Relaxed structures from a DFT study of an adlayer of NO on Rh(211)

They can include metastable forms and reference structures, such as a clean host or a free molecule. Learned potentials proposed many of the starting structures, and made any amorphous part.

A slab (N15O15Rh72), relaxed in rev-vdW-DF2 with the first 36 atoms held:
102
Lattice="10.4379 0 0 -2.0876 10.227 0 0 0 25" pbc="T T F"
Rh 9.394 0.852 6
Rh 7.307 2.557 6
Rh 5.219 4.261 6
Rh 3.131 5.966 6
Rh 1.044 7.67 6
Rh -1.044 9.375 6
Rh 3.479 0 6.778
Rh 1.392 1.704 6.778
Rh -0.696 3.409 6.778
Rh 7.654 5.114 6.778
Rh 5.567 6.818 6.778
Rh 3.479 8.523 6.778
Rh 5.915 0.852 7.556
Rh 3.827 2.557 7.556
Rh 1.74 4.261 7.556
Rh -0.348 5.966 7.556
Rh 8.002 7.67 7.556
Rh 5.915 9.375 7.556
Rh 0 0 8.334
Rh 8.35 1.704 8.334
Rh 6.263 3.409 8.334
Rh 4.175 5.114 8.334
Rh 2.088 6.818 8.334
Rh 0 8.523 8.334
Rh 2.436 0.852 9.112
Rh 0.348 2.557 9.112
Rh 8.698 4.261 9.112
Rh 6.611 5.966 9.112
Rh 4.523 7.67 9.112
Rh 2.436 9.375 9.112
Rh 6.959 0 9.89
Rh 4.871 1.704 9.89
Rh 2.783 3.409 9.89
Rh 0.696 5.114 9.89
Rh -1.392 6.818 9.89
Rh 6.959 8.523 9.89
Rh 7.311 2.56 10.648
Rh 1.047 7.675 10.648
Rh 9.396 0.857 10.657
Rh 5.204 4.264 10.655
Rh 3.137 5.951 10.655
Rh -1.039 9.377 10.657
Rh 1.385 1.697 11.413
Rh 9.74 3.406 11.404
Rh 7.642 5.116 11.405
Rh 5.568 6.82 11.432
Rh 3.484 8.51 11.405
Rh 1.389 10.225 11.404
Rh 5.915 0.857 12.194
Rh 3.78 2.534 12.213
Rh 1.727 4.211 12.212
Rh -0.343 5.967 12.194
Rh 8.01 7.677 12.218
Rh 5.92 9.383 12.218
Rh 8.288 1.688 13.036
Rh 6.192 3.393 13.005
Rh 2.086 6.746 13.006
Rh -0.004 8.458 13.037
Rh 8.305 10.171 13.07
Rh 4.119 5.045 13.225
Rh 8.658 4.283 13.745
Rh 2.465 9.341 13.745
Rh 2.411 0.779 13.836
Rh 0.281 2.518 13.837
Rh 6.645 6.016 13.879
Rh 4.564 7.715 13.879
Rh 0.667 5.103 14.55
Rh 4.867 1.674 14.55
N 5.594 4.449 14.583
N 3.242 6.369 14.584
Rh 7.019 0.112 14.767
N 0.607 0.743 14.803
N 8.809 2.579 14.766
Rh 2.705 3.313 14.808
Rh -1.294 6.899 14.767
Rh 7.04 8.622 14.833
N 0.765 9.147 14.766
N 8.047 5.297 15.378
N 5.806 7.11 15.431
N 3.58 8.944 15.377
N 3.231 1.545 15.702
N 0.868 3.475 15.703
O 5.573 4.145 15.76
O 2.949 6.29 15.762
O 8.588 2.365 15.931
O 0.6 8.888 15.931
O 0.428 0.523 15.976
N 6.044 1.369 16.02
N 0.135 6.196 16.018
N 8.385 8.034 16.151
N 6.195 9.822 16.151
N 3.372 4.127 16.487
O 7.86 4.969 16.515
O 3.297 8.694 16.514
O 5.538 6.781 16.554
O 3.037 1.147 16.813
O 0.519 3.205 16.814
O 6.046 1.531 17.186
O 0.293 6.232 17.184
O 8.499 8.125 17.318
O 6.262 9.951 17.318
O 3.158 3.864 17.588

A slab (N15O15Rh72), relaxed in rev-vdW-DF2 with the first 36 atoms held:
102
Lattice="10.4379 0 0 -2.0876 10.227 0 0 0 25" pbc="T T F"
Rh 9.394 0.852 6
Rh 7.307 2.557 6
Rh 5.219 4.261 6
Rh 3.131 5.966 6
Rh 1.044 7.67 6
Rh -1.044 9.375 6
Rh 3.479 0 6.778
Rh 1.392 1.704 6.778
Rh -0.696 3.409 6.778
Rh 7.654 5.114 6.778
Rh 5.567 6.818 6.778
Rh 3.479 8.523 6.778
Rh 5.915 0.852 7.556
Rh 3.827 2.557 7.556
Rh 1.74 4.261 7.556
Rh -0.348 5.966 7.556
Rh 8.002 7.67 7.556
Rh 5.915 9.375 7.556
Rh 0 0 8.334
Rh 8.35 1.704 8.334
Rh 6.263 3.409 8.334
Rh 4.175 5.114 8.334
Rh 2.088 6.818 8.334
Rh 0 8.523 8.334
Rh 2.436 0.852 9.112
Rh 0.348 2.557 9.112
Rh 8.698 4.261 9.112
Rh 6.611 5.966 9.112
Rh 4.523 7.67 9.112
Rh 2.436 9.375 9.112
Rh 6.959 0 9.89
Rh 4.871 1.704 9.89
Rh 2.783 3.409 9.89
Rh 0.696 5.114 9.89
Rh -1.392 6.818 9.89
Rh 6.959 8.523 9.89
Rh 5.216 4.258 10.637
Rh 9.393 0.858 10.655
Rh 7.3 2.558 10.654
Rh 3.134 5.959 10.654
Rh 1.05 7.67 10.655
Rh -1.039 9.381 10.654
Rh 1.383 1.707 11.414
Rh 9.741 3.411 11.409
Rh 7.647 5.114 11.402
Rh 5.568 6.811 11.402
Rh 3.482 8.521 11.409
Rh 1.396 10.22 11.414
Rh 5.899 0.853 12.221
Rh 3.795 2.517 12.218
Rh 1.744 4.246 12.221
Rh -0.35 5.973 12.202
Rh 8.011 7.68 12.211
Rh 5.923 9.374 12.202
Rh 8.283 1.693 13.026
Rh 2.09 6.75 13.025
Rh 6.189 3.366 13.054
Rh 4.148 5.033 13.054
Rh -0.032 8.476 13.066
Rh 8.311 10.186 13.066
Rh 0.272 2.544 13.832
Rh 8.648 4.279 13.757
Rh 6.636 5.996 13.83
Rh 4.551 7.625 13.757
Rh 2.438 9.297 13.832
Rh 2.418 0.831 13.864
N 5.451 4.546 14.541
Rh 0.667 5.152 14.562
Rh 4.915 10.205 14.562
Rh 4.912 1.639 14.733
Rh 2.712 3.436 14.733
N 0.582 0.772 14.799
N 8.787 2.566 14.766
Rh -1.338 6.889 14.782
N 2.845 7.418 14.766
Rh 7.018 8.589 14.782
N 0.64 9.247 14.799
N 7.977 5.284 15.366
N 5.669 7.168 15.366
N 0.851 3.49 15.655
N 3.249 10.054 15.655
N 3.178 1.762 15.769
O 5.347 4.419 15.752
O 8.563 2.324 15.923
O 2.652 7.15 15.923
O 0.367 0.538 15.962
N 0.068 6.189 16.049
O 0.453 8.99 15.962
N 6.051 9.826 16.05
N 8.293 8.026 16.158
N 5.964 2.31 16.326
N 3.158 4.601 16.326
O 7.755 4.952 16.497
O 5.389 6.884 16.497
O 0.541 3.21 16.777
O 3.037 9.695 16.777
O 2.904 1.426 16.883
O 0.179 6.189 17.222
O 6.029 9.935 17.222
O 8.365 8.114 17.327
O 5.801 2.045 17.439
O 2.93 4.388 17.439

A slab (N15O15Rh72), relaxed in rev-vdW-DF2 with the first 36 atoms held:
102
Lattice="10.4379 0 0 -2.0876 10.227 0 0 0 25" pbc="T T F"
Rh 9.394 0.852 6
Rh 7.307 2.557 6
Rh 5.219 4.261 6
Rh 3.131 5.966 6
Rh 1.044 7.67 6
Rh -1.044 9.375 6
Rh 3.479 0 6.778
Rh 1.392 1.704 6.778
Rh -0.696 3.409 6.778
Rh 7.654 5.114 6.778
Rh 5.567 6.818 6.778
Rh 3.479 8.523 6.778
Rh 5.915 0.852 7.556
Rh 3.827 2.557 7.556
Rh 1.74 4.261 7.556
Rh -0.348 5.966 7.556
Rh 8.002 7.67 7.556
Rh 5.915 9.375 7.556
Rh 0 0 8.334
Rh 8.35 1.704 8.334
Rh 6.263 3.409 8.334
Rh 4.175 5.114 8.334
Rh 2.088 6.818 8.334
Rh 0 8.523 8.334
Rh 2.436 0.852 9.112
Rh 0.348 2.557 9.112
Rh 8.698 4.261 9.112
Rh 6.611 5.966 9.112
Rh 4.523 7.67 9.112
Rh 2.436 9.375 9.112
Rh 6.959 0 9.89
Rh 4.871 1.704 9.89
Rh 2.783 3.409 9.89
Rh 0.696 5.114 9.89
Rh -1.392 6.818 9.89
Rh 6.959 8.523 9.89
Rh 7.29 2.559 10.649
Rh 9.398 0.859 10.652
Rh 5.229 4.244 10.659
Rh 3.138 5.965 10.652
Rh 1.042 7.66 10.667
Rh -1.04 9.377 10.658
Rh 1.391 1.703 11.406
Rh 9.725 3.418 11.405
Rh 7.652 5.1 11.444
Rh 5.573 6.808 11.409
Rh 3.478 8.521 11.409
Rh 1.388 10.219 11.418
Rh 5.877 0.841 12.191
Rh 3.803 2.503 12.212
Rh 1.75 4.263 12.197
Rh -0.341 5.972 12.214
Rh 8.003 7.679 12.22
Rh 5.919 9.375 12.183
Rh 8.313 1.748 12.972
Rh 4.189 5.019 13.016
Rh 2.094 6.752 13.033
Rh 8.284 10.206 13.04
Rh -0.038 8.468 13.066
Rh 6.226 3.3 13.264
Rh 0.293 2.58 13.746
Rh 4.56 7.65 13.749
Rh 2.373 0.817 13.84
Rh 8.774 4.344 13.848
Rh 6.652 5.985 13.864
Rh 2.425 9.301 13.853
Rh 6.931 0.094 14.581
Rh 2.742 3.397 14.556
N 5.354 4.621 14.585
N 7.319 2.111 14.707
N 0.445 0.872 14.762
Rh 0.788 5.198 14.765
Rh -1.328 6.925 14.822
N 2.859 7.431 14.764
Rh 6.981 8.635 14.775
N 0.6 9.267 14.799
Rh 4.76 1.617 14.927
N -0.345 3.596 15.364
N 7.901 5.373 15.401
N 5.652 7.216 15.375
N 2.909 1.776 15.725
N 3.18 10.021 15.722
O 7.682 2.517 15.794
O 5.066 4.54 15.764
O 0.212 0.653 15.923
O 2.684 7.163 15.925
N 2.208 4.498 16.019
O 0.412 9.043 15.97
N 6.045 9.861 16.029
N 0.019 6.327 16.143
N 8.27 8.105 16.146
O -0.479 3.28 16.511
O 7.639 5.069 16.532
O 5.375 6.956 16.511
N 5.411 2.371 16.652
O 2.506 1.509 16.819
O 3.019 9.588 16.825
O 2.365 4.533 17.185
O 6.066 10.054 17.189
O 0.129 6.418 17.31
O 8.334 8.217 17.315
O 5.004 2.251 17.724

A slab (N18O18Rh72), relaxed in rev-vdW-DF2 with the first 36 atoms held:
108
Lattice="10.4379 0 0 -2.0876 10.227 0 0 0 25" pbc="T T F"
Rh 9.394 0.852 6
Rh 7.307 2.557 6
Rh 5.219 4.261 6
Rh 3.131 5.966 6
Rh 1.044 7.67 6
Rh -1.044 9.375 6
Rh 3.479 0 6.778
Rh 1.392 1.704 6.778
Rh -0.696 3.409 6.778
Rh 7.654 5.114 6.778
Rh 5.567 6.818 6.778
Rh 3.479 8.523 6.778
Rh 5.915 0.852 7.556
Rh 3.827 2.557 7.556
Rh 1.74 4.261 7.556
Rh -0.348 5.966 7.556
Rh 8.002 7.67 7.556
Rh 5.915 9.375 7.556
Rh 0 0 8.334
Rh 8.35 1.704 8.334
Rh 6.263 3.409 8.334
Rh 4.175 5.114 8.334
Rh 2.088 6.818 8.334
Rh 0 8.523 8.334
Rh 2.436 0.852 9.112
Rh 0.348 2.557 9.112
Rh 8.698 4.261 9.112
Rh 6.611 5.966 9.112
Rh 4.523 7.67 9.112
Rh 2.436 9.375 9.112
Rh 6.959 0 9.89
Rh 4.871 1.704 9.89
Rh 2.783 3.409 9.89
Rh 0.696 5.114 9.89
Rh -1.392 6.818 9.89
Rh 6.959 8.523 9.89
Rh 9.392 0.85 10.655
Rh 7.304 2.554 10.662
Rh 5.216 4.259 10.655
Rh 3.129 5.963 10.662
Rh 1.041 7.668 10.655
Rh -1.046 9.372 10.662
Rh 3.482 0 11.394
Rh 1.391 1.708 11.394
Rh -0.694 3.409 11.394
Rh 7.654 5.117 11.394
Rh 5.569 6.818 11.394
Rh 3.478 8.526 11.394
Rh 5.907 0.844 12.215
Rh 3.819 2.548 12.202
Rh 1.732 4.253 12.215
Rh -0.356 5.957 12.202
Rh 7.994 7.662 12.215
Rh 5.907 9.366 12.202
Rh 8.297 1.633 13.056
Rh 6.202 3.343 13.056
Rh 4.122 5.042 13.056
Rh 2.027 6.752 13.057
Rh -0.054 8.451 13.056
Rh 8.29 10.161 13.057
Rh 2.416 0.831 13.783
Rh 0.343 2.553 13.797
Rh 8.679 4.24 13.783
Rh 6.606 5.962 13.797
Rh 4.504 7.649 13.782
Rh 2.431 9.371 13.798
N 0.612 0.768 14.748
N 8.979 2.46 14.749
N 6.875 4.177 14.749
N 4.803 5.869 14.748
N 2.7 7.586 14.748
N 0.628 9.278 14.748
Rh 6.973 0.048 14.753
Rh 4.911 1.73 14.754
Rh 2.797 3.456 14.753
Rh 0.736 5.139 14.754
Rh -1.378 6.865 14.753
Rh 6.999 8.548 14.753
N 3.069 1.632 15.601
N 9.331 5.041 15.601
N 5.157 8.45 15.6
N 1.038 3.406 15.692
N 7.3 6.814 15.691
N 3.125 10.223 15.691
O 0.505 0.607 15.944
O 8.842 2.323 15.944
O 6.768 4.016 15.944
O 4.666 5.732 15.943
O 2.593 7.424 15.943
O 0.492 9.14 15.943
N 7.833 0.543 16.529
N 5.22 2.675 16.53
N 3.66 3.952 16.528
N 1.044 6.087 16.529
N -0.518 7.362 16.529
N 7.308 9.495 16.529
O 2.797 1.3 16.719
O 9.06 4.709 16.719
O 4.885 8.118 16.718
O 0.777 3.085 16.812
O 7.039 6.494 16.811
O 2.864 9.902 16.812
O 7.443 0.663 17.617
O 5.415 2.318 17.618
O 3.271 4.073 17.616
O 1.239 5.732 17.618
O -0.909 7.482 17.617
O 7.503 9.139 17.618

A slab (N18O18Rh72), relaxed in rev-vdW-DF2 with the first 36 atoms held:
108
Lattice="10.4379 0 0 -2.0876 10.227 0 0 0 25" pbc="T T F"
Rh 9.394 0.852 6
Rh 7.307 2.557 6
Rh 5.219 4.261 6
Rh 3.131 5.966 6
Rh 1.044 7.67 6
Rh -1.044 9.375 6
Rh 3.479 0 6.778
Rh 1.392 1.704 6.778
Rh -0.696 3.409 6.778
Rh 7.654 5.114 6.778
Rh 5.567 6.818 6.778
Rh 3.479 8.523 6.778
Rh 5.915 0.852 7.556
Rh 3.827 2.557 7.556
Rh 1.74 4.261 7.556
Rh -0.348 5.966 7.556
Rh 8.002 7.67 7.556
Rh 5.915 9.375 7.556
Rh 0 0 8.334
Rh 8.35 1.704 8.334
Rh 6.263 3.409 8.334
Rh 4.175 5.114 8.334
Rh 2.088 6.818 8.334
Rh 0 8.523 8.334
Rh 2.436 0.852 9.112
Rh 0.348 2.557 9.112
Rh 8.698 4.261 9.112
Rh 6.611 5.966 9.112
Rh 4.523 7.67 9.112
Rh 2.436 9.375 9.112
Rh 6.959 0 9.89
Rh 4.871 1.704 9.89
Rh 2.783 3.409 9.89
Rh 0.696 5.114 9.89
Rh -1.392 6.818 9.89
Rh 6.959 8.523 9.89
Rh 9.392 0.85 10.657
Rh 7.305 2.554 10.659
Rh 5.217 4.258 10.657
Rh 3.129 5.963 10.657
Rh 1.042 7.668 10.659
Rh -1.046 9.372 10.657
Rh 3.478 0.001 11.398
Rh 1.396 1.709 11.396
Rh -0.695 3.408 11.398
Rh 7.653 5.114 11.398
Rh 5.571 6.823 11.396
Rh 3.481 8.521 11.398
Rh 5.904 0.839 12.205
Rh 3.821 2.555 12.207
Rh 1.739 4.255 12.207
Rh -0.359 5.952 12.205
Rh 7.996 7.668 12.207
Rh 5.914 9.369 12.207
Rh 4.145 5.076 13.037
Rh 8.32 10.19 13.037
Rh 8.294 1.625 13.053
Rh 6.197 3.338 13.053
Rh 2.031 6.739 13.053
Rh -0.066 8.451 13.053
Rh 2.442 0.86 13.809
Rh 0.355 2.564 13.809
Rh 8.667 4.223 13.783
Rh 6.617 5.974 13.809
Rh 4.53 7.678 13.809
Rh 2.404 9.336 13.783
N 8.976 2.44 14.744
N 6.859 4.169 14.744
N 2.714 7.553 14.744
N 0.596 9.283 14.744
Rh 6.992 0.019 14.756
N 0.652 0.798 14.776
Rh 4.883 1.742 14.756
Rh 2.852 3.493 14.769
Rh 0.73 5.133 14.757
N 4.827 5.912 14.776
Rh -1.38 6.855 14.756
Rh 7.027 8.607 14.769
N 9.316 5.018 15.589
N 3.053 10.131 15.589
N 3.126 1.666 15.665
N 1.007 3.395 15.665
N 7.301 6.779 15.665
N 5.182 8.509 15.665
O 8.875 2.268 15.939
O 6.711 4.036 15.939
O 2.612 7.382 15.939
O 0.448 9.149 15.939
O 0.558 0.682 15.974
O 4.733 5.796 15.974
N 3.428 4.199 16.433
N 7.603 9.313 16.433
N 7.292 0.96 16.541
N 5.744 2.223 16.54
N 1.029 6.073 16.54
N -0.519 7.337 16.54
O 9.043 4.683 16.709
O 2.78 9.797 16.708
O 2.87 1.363 16.793
O 0.761 3.084 16.793
O 7.045 6.477 16.793
O 4.936 8.197 16.793
O 7.494 0.612 17.634
O 5.362 2.352 17.634
O 3.275 4.013 17.56
O 1.231 5.725 17.634
O -0.901 7.465 17.633
O 7.45 9.127 17.56

A slab (N18O18Rh72), relaxed in rev-vdW-DF2 with the first 36 atoms held:
108
Lattice="10.4379 0 0 -2.0876 10.227 0 0 0 25" pbc="T T F"
Rh 9.394 0.852 6
Rh 7.307 2.557 6
Rh 5.219 4.261 6
Rh 3.131 5.966 6
Rh 1.044 7.67 6
Rh -1.044 9.375 6
Rh 3.479 0 6.778
Rh 1.392 1.704 6.778
Rh -0.696 3.409 6.778
Rh 7.654 5.114 6.778
Rh 5.567 6.818 6.778
Rh 3.479 8.523 6.778
Rh 5.915 0.852 7.556
Rh 3.827 2.557 7.556
Rh 1.74 4.261 7.556
Rh -0.348 5.966 7.556
Rh 8.002 7.67 7.556
Rh 5.915 9.375 7.556
Rh 0 0 8.334
Rh 8.35 1.704 8.334
Rh 6.263 3.409 8.334
Rh 4.175 5.114 8.334
Rh 2.088 6.818 8.334
Rh 0 8.523 8.334
Rh 2.436 0.852 9.112
Rh 0.348 2.557 9.112
Rh 8.698 4.261 9.112
Rh 6.611 5.966 9.112
Rh 4.523 7.67 9.112
Rh 2.436 9.375 9.112
Rh 6.959 0 9.89
Rh 4.871 1.704 9.89
Rh 2.783 3.409 9.89
Rh 0.696 5.114 9.89
Rh -1.392 6.818 9.89
Rh 6.959 8.523 9.89
Rh 9.391 0.848 10.653
Rh 7.302 2.555 10.66
Rh 5.217 4.26 10.657
Rh 3.131 5.965 10.659
Rh 1.043 7.668 10.657
Rh -1.045 9.37 10.66
Rh 1.392 1.705 11.39
Rh -0.695 3.41 11.39
Rh 7.651 5.116 11.399
Rh 5.57 6.822 11.402
Rh 3.483 8.527 11.402
Rh 1.394 10.224 11.399
Rh 5.912 0.841 12.215
Rh 3.818 2.547 12.202
Rh 1.736 4.257 12.208
Rh -0.355 5.954 12.202
Rh 7.992 7.665 12.215
Rh 5.914 9.374 12.203
Rh 8.316 1.651 13.037
Rh 8.304 10.182 13.037
Rh 6.195 3.332 13.056
Rh 4.123 5.054 13.056
Rh 2.04 6.755 13.056
Rh -0.062 8.44 13.056
Rh 2.413 0.826 13.78
Rh 0.357 2.568 13.779
Rh 8.677 4.234 13.78
Rh 6.601 5.953 13.812
Rh 4.536 7.687 13.831
Rh 2.425 9.364 13.812
Rh 2.81 3.461 14.746
N 6.874 4.147 14.747
Rh 0.741 5.15 14.746
N 0.601 9.269 14.747
Rh 7.018 0.064 14.768
N 0.622 0.805 14.763
Rh 4.906 1.71 14.761
N 9.014 2.476 14.763
N 4.793 5.875 14.751
Rh -1.394 6.854 14.761
N 2.71 7.576 14.751
Rh 7.009 8.593 14.767
N 3.067 1.634 15.593
N 9.338 5.037 15.593
N 1.074 3.446 15.703
N 7.274 6.739 15.656
N 5.18 8.475 15.657
N 3.06 10.18 15.657
O 6.776 3.976 15.942
O 4.65 5.739 15.946
O 2.605 7.409 15.946
O 0.453 9.138 15.943
O 0.504 0.703 15.96
O 8.938 2.34 15.96
N 7.51 0.835 16.441
N 7.667 9.228 16.44
N 5.216 2.652 16.547
N 3.685 3.942 16.53
N 1.038 6.104 16.529
N -0.534 7.346 16.548
O 2.797 1.306 16.715
O 9.07 4.707 16.714
O 0.817 3.131 16.826
O 7.008 6.438 16.783
O 4.927 8.165 16.784
O 2.818 9.859 16.784
O 7.457 0.57 17.564
O 5.403 2.31 17.645
O 3.29 4.069 17.615
O 1.241 5.742 17.615
O -0.906 7.46 17.645
O 7.418 9.124 17.564

A slab (N18O18Rh72), relaxed in rev-vdW-DF2 with the first 36 atoms held:
108
Lattice="10.4379 0 0 -2.0876 10.227 0 0 0 25" pbc="T T F"
Rh 9.394 0.852 6
Rh 7.307 2.557 6
Rh 5.219 4.261 6
Rh 3.131 5.966 6
Rh 1.044 7.67 6
Rh -1.044 9.375 6
Rh 3.479 0 6.778
Rh 1.392 1.704 6.778
Rh -0.696 3.409 6.778
Rh 7.654 5.114 6.778
Rh 5.567 6.818 6.778
Rh 3.479 8.523 6.778
Rh 5.915 0.852 7.556
Rh 3.827 2.557 7.556
Rh 1.74 4.261 7.556
Rh -0.348 5.966 7.556
Rh 8.002 7.67 7.556
Rh 5.915 9.375 7.556
Rh 0 0 8.334
Rh 8.35 1.704 8.334
Rh 6.263 3.409 8.334
Rh 4.175 5.114 8.334
Rh 2.088 6.818 8.334
Rh 0 8.523 8.334
Rh 2.436 0.852 9.112
Rh 0.348 2.557 9.112
Rh 8.698 4.261 9.112
Rh 6.611 5.966 9.112
Rh 4.523 7.67 9.112
Rh 2.436 9.375 9.112
Rh 6.959 0 9.89
Rh 4.871 1.704 9.89
Rh 2.783 3.409 9.89
Rh 0.696 5.114 9.89
Rh -1.392 6.818 9.89
Rh 6.959 8.523 9.89
Rh 9.392 0.854 10.643
Rh 7.305 2.56 10.655
Rh 5.22 4.262 10.655
Rh 3.13 5.962 10.659
Rh 1.044 7.668 10.654
Rh -1.037 9.37 10.652
Rh 3.483 -0.001 11.39
Rh 1.389 1.702 11.395
Rh -0.694 3.411 11.396
Rh 7.647 5.122 11.402
Rh 5.569 6.823 11.392
Rh 3.484 8.515 11.404
Rh 5.907 0.846 12.205
Rh 3.823 2.552 12.206
Rh 1.738 4.253 12.219
Rh -0.358 5.963 12.213
Rh 7.991 7.653 12.216
Rh 5.9 9.36 12.215
Rh 8.307 1.655 13.021
Rh 8.255 10.113 13.018
Rh 6.201 3.343 13.055
Rh 4.139 5.06 13.065
Rh 2.037 6.746 13.052
Rh -0.049 8.443 13.054
Rh 2.427 0.814 13.775
Rh 0.342 2.551 13.814
Rh 8.674 4.27 13.764
Rh 6.622 6.012 13.827
Rh 4.558 7.675 13.824
Rh 2.451 9.358 13.779
N 0.603 0.719 14.622
N 8.972 2.499 14.737
N 6.866 4.212 14.74
Rh 0.712 5.154 14.747
N 2.739 7.576 14.739
N 0.663 9.26 14.741
Rh 4.975 10.214 14.683
Rh 4.949 1.685 14.756
Rh 2.806 3.442 14.759
N 4.814 5.874 14.758
Rh 8.95 7.008 14.807
N 3.062 1.599 15.578
N 9.297 5.112 15.556
N 1.018 3.385 15.663
N 5.267 8.36 15.707
Rh 7.186 9.069 15.689
N 3.191 10.187 15.662
O 0.357 0.349 15.792
N 7.238 6.889 15.753
O 8.809 2.361 15.926
O 6.756 4.029 15.93
O 4.647 5.703 15.944
O 2.602 7.413 15.928
O 0.549 9.117 15.937
N 7.946 0.445 16.399
N 5.248 2.613 16.522
N 3.662 3.892 16.537
N 1.039 6.059 16.508
N -0.506 7.359 16.549
O 2.766 1.258 16.69
O 9.037 4.766 16.676
O 0.749 3.05 16.781
O 6.989 6.408 16.822
O 4.819 8.056 16.774
O 2.936 9.863 16.784
O 7.545 0.546 17.497
O 5.48 2.257 17.604
O 3.276 4.018 17.625
O 1.259 5.711 17.595
N 7.649 9.022 17.648
O -0.846 7.501 17.655
O 6.918 8.757 18.501

A slab (N18O18Rh72), relaxed in rev-vdW-DF2 with the first 36 atoms held:
108
Lattice="10.4379 0 0 -2.0876 10.227 0 0 0 25" pbc="T T F"
Rh 9.394 0.852 6
Rh 7.307 2.557 6
Rh 5.219 4.261 6
Rh 3.131 5.966 6
Rh 1.044 7.67 6
Rh -1.044 9.375 6
Rh 3.479 0 6.778
Rh 1.392 1.704 6.778
Rh -0.696 3.409 6.778
Rh 7.654 5.114 6.778
Rh 5.567 6.818 6.778
Rh 3.479 8.522 6.778
Rh 5.915 0.852 7.556
Rh 3.827 2.557 7.556
Rh 1.74 4.261 7.556
Rh -0.348 5.966 7.556
Rh 8.002 7.67 7.556
Rh 5.915 9.375 7.556
Rh 0 0 8.334
Rh 8.35 1.704 8.334
Rh 6.263 3.409 8.334
Rh 4.175 5.114 8.334
Rh 2.088 6.818 8.334
Rh 0 8.522 8.334
Rh 2.436 0.852 9.112
Rh 0.348 2.557 9.112
Rh 8.698 4.261 9.112
Rh 6.611 5.966 9.112
Rh 4.523 7.67 9.112
Rh 2.436 9.375 9.112
Rh 6.959 0 9.89
Rh 4.871 1.704 9.89
Rh 2.783 3.409 9.89
Rh 0.696 5.114 9.89
Rh -1.392 6.818 9.89
Rh 6.959 8.522 9.89
Rh 9.392 0.85 10.671
Rh 7.304 2.554 10.671
Rh 5.217 4.259 10.671
Rh 3.129 5.963 10.671
Rh 1.042 7.668 10.671
Rh -1.046 9.373 10.671
Rh 1.389 1.703 11.398
Rh 9.74 3.407 11.398
Rh 7.652 5.112 11.398
Rh 5.565 6.816 11.398
Rh 3.477 8.521 11.398
Rh 1.39 10.225 11.398
Rh 5.895 0.829 12.189
Rh 3.807 2.533 12.188
Rh 1.72 4.238 12.189
Rh -0.368 5.942 12.189
Rh 7.982 7.647 12.189
Rh 5.895 9.351 12.189
Rh 8.28 1.619 13.117
Rh 6.192 3.324 13.117
Rh 4.104 5.028 13.117
Rh 2.017 6.732 13.117
Rh -0.071 8.437 13.117
Rh 8.28 10.142 13.117
Rh 2.443 0.864 13.819
Rh 0.356 2.568 13.818
Rh 8.706 4.273 13.818
Rh 6.619 5.977 13.819
Rh 4.531 7.682 13.819
Rh 2.443 9.386 13.818
N 9.633 1.146 14.571
N 7.545 2.85 14.57
N 5.458 4.555 14.57
N 3.37 6.259 14.571
N 1.282 7.964 14.571
N -0.805 9.668 14.57
Rh 6.966 0.012 14.768
Rh 4.879 1.717 14.768
Rh 2.791 3.421 14.768
Rh 0.704 5.125 14.768
Rh -1.384 6.83 14.768
Rh 6.966 8.535 14.768
N 3.697 0.268 15.383
N 1.609 1.973 15.384
N -0.478 3.677 15.384
N 7.872 5.382 15.384
N 5.785 7.086 15.384
N 3.697 8.791 15.384
O 9.545 1.039 15.777
O 7.457 2.743 15.777
O 5.37 4.447 15.777
O 3.283 6.152 15.777
O 1.195 7.857 15.777
O -0.893 9.561 15.777
N 6.113 1.097 16.177
N 4.025 2.802 16.177
N 1.937 4.506 16.177
N -0.15 6.211 16.177
N 8.201 7.915 16.177
N 6.113 9.62 16.177
O 1.381 1.693 16.525
O 9.731 3.398 16.525
O 7.644 5.103 16.525
O 5.556 6.807 16.525
O 3.469 8.511 16.525
O 1.381 10.216 16.525
O 6.061 1.034 17.346
O 3.974 2.738 17.346
O 1.885 4.442 17.347
O -0.202 6.147 17.346
O 8.149 7.852 17.346
O 6.061 9.556 17.347
